Relaxed structures from a DFT study of Si(OEt)4 adsorbed on bare MgO(100)

They can include metastable forms and reference structures, such as a clean host or a free molecule. Learned potentials proposed many of the starting structures, and made any amorphous part.

A slab (C8H20Mg48O52Si), relaxed in r2SCAN+rVV10 with the first 32 atoms held:
129
Lattice="11.8655 0 0 0 11.8655 0 0 0 28" pbc="T T F"
O 1.464 1.476 5
O 4.431 1.476 5
O 7.397 1.476 5
O 10.364 1.476 5
Mg 2.948 2.96 5.04
Mg 5.915 2.96 5.04
Mg 8.881 2.96 5.04
Mg 11.847 2.96 5.04
O 1.464 4.442 5
O 4.431 4.442 5
O 7.397 4.442 5
O 10.364 4.442 5
Mg 2.948 5.926 5.04
Mg 5.915 5.926 5.04
Mg 8.881 5.926 5.04
Mg 11.847 5.926 5.04
O 1.464 7.408 5
O 4.431 7.408 5
O 7.397 7.408 5
O 10.364 7.408 5
Mg 2.948 8.892 5.04
Mg 5.915 8.892 5.04
Mg 8.881 8.892 5.04
Mg 11.847 8.892 5.04
O 1.464 10.375 5
O 4.431 10.375 5
O 7.397 10.375 5
O 10.364 10.375 5
Mg 2.948 11.859 5.04
Mg 5.915 11.859 5.04
Mg 8.881 11.859 5.04
Mg 11.847 11.859 5.04
Mg 1.455 1.487 7.137
Mg 4.424 1.482 7.121
Mg 7.399 1.473 7.111
Mg 10.374 1.474 7.13
O 2.95 2.958 7.133
O 5.917 2.961 7.117
O 8.875 2.962 7.114
O 11.841 2.964 7.13
Mg 1.467 4.432 7.133
Mg 4.421 4.434 7.127
Mg 7.395 4.444 7.113
Mg 10.368 4.44 7.119
O 2.953 5.929 7.119
O 5.914 5.924 7.123
O 8.878 5.928 7.117
O 11.845 5.932 7.116
Mg 1.467 7.407 7.113
Mg 4.432 7.405 7.116
Mg 7.397 7.409 7.118
Mg 10.364 7.409 7.115
O 2.951 8.891 7.116
O 5.915 8.89 7.121
O 8.882 8.892 7.122
O 11.847 8.891 7.119
Mg 1.46 10.384 7.122
Mg 4.432 10.375 7.113
Mg 7.401 10.373 7.115
Mg 10.371 10.383 7.125
O 2.949 11.857 7.119
O 5.918 11.853 7.114
O 8.877 11.853 7.117
O 11.848 11.856 7.132
O 1.453 1.478 9.242
O 4.453 1.46 9.22
O 7.396 1.475 9.243
O 10.335 1.469 9.223
Mg 5.916 2.952 9.181
Mg 8.873 2.958 9.172
O 7.396 4.441 9.243
O 1.468 4.47 9.222
O 10.345 4.458 9.239
Mg 2.944 5.921 9.194
Mg 5.913 5.923 9.198
Mg 8.878 5.928 9.188
Mg 11.854 5.929 9.185
O 1.467 7.416 9.242
O 4.433 7.408 9.244
O 7.398 7.408 9.246
O 10.366 7.41 9.245
Mg 2.951 8.887 9.183
Mg 5.916 8.89 9.197
Mg 8.883 8.892 9.198
Mg 11.853 8.888 9.183
O 1.477 10.366 9.235
O 4.433 10.373 9.249
O 7.399 10.373 9.243
Mg 2.956 11.862 9.176
Mg 5.92 11.856 9.181
Mg 8.883 11.858 9.189
Mg 11.85 0.001 9.278
Mg 2.941 2.95 9.294
Mg 11.831 2.977 9.264
O 4.44 4.44 9.265
O 10.366 10.367 9.26
O 0.085 2.832 11.415
O 2.717 2.347 11.477
H 9.41 2.055 11.582
H 2.018 10.555 11.628
O 0.747 0.302 11.695
H 4.494 3.281 11.735
H 10.567 4.285 11.658
H 11.451 9.867 11.658
H 4.834 0.797 11.831
Si 1.246 1.836 11.993
C 10.928 3.433 12.237
C 3.848 2.63 12.329
C 1.288 10.991 12.317
C 9.798 2.466 12.516
C 0.167 10.012 12.572
C 4.56 1.359 12.725
H 0.568 9.05 12.897
H 8.992 2.979 13.045
H 10.128 1.622 13.124
H 3.507 3.185 13.205
H 11.387 3.795 13.161
H 1.799 11.263 13.247
H 5.469 1.595 13.283
H 11.346 10.381 13.338
H 3.924 0.737 13.358
O 1.378 2.012 13.616
H 0.025 0.583 14.271
C 0.578 1.452 14.646
H 11.705 2.197 14.963
H 2.177 0.295 15.514
C 1.457 1.059 15.812
H 2.009 1.924 16.179
H 0.851 0.661 16.628

The free adsorbate (C8H20O4Si), relaxed in r2SCAN+rVV10:
33
C8H20O4Si
Si 0.129 0.15 -0.261
C -1.722 3.076 -1.087
C -1.105 1.925 -1.849
O -1.155 0.725 -1.074
H -1.158 3.27 -0.175
H -2.753 2.842 -0.818
H -1.722 3.981 -1.697
H -0.069 2.158 -2.122
H -1.656 1.73 -2.773
C 1.825 -2.852 -1.122
C 1.132 -1.741 -1.878
O 1.29 -0.494 -1.195
H 1.74 -3.794 -1.667
H 2.883 -2.621 -0.995
H 1.373 -2.977 -0.138
H 1.567 -1.615 -2.873
H 0.068 -1.969 -2.007
C -2.771 -1.578 0.931
C -1.576 -0.877 1.535
O -0.426 -1.039 0.7
H -3.638 -1.49 1.589
H -3.02 -1.134 -0.034
H -2.555 -2.637 0.784
H -1.79 0.188 1.685
H -1.325 -1.304 2.51
C 2.09 0.615 2.422
C 2.092 1.391 1.122
O 0.798 1.411 0.515
H 1.845 -0.434 2.249
H 3.074 0.666 2.893
H 1.355 1.03 3.113
H 2.364 2.434 1.297
H 2.816 0.967 0.419
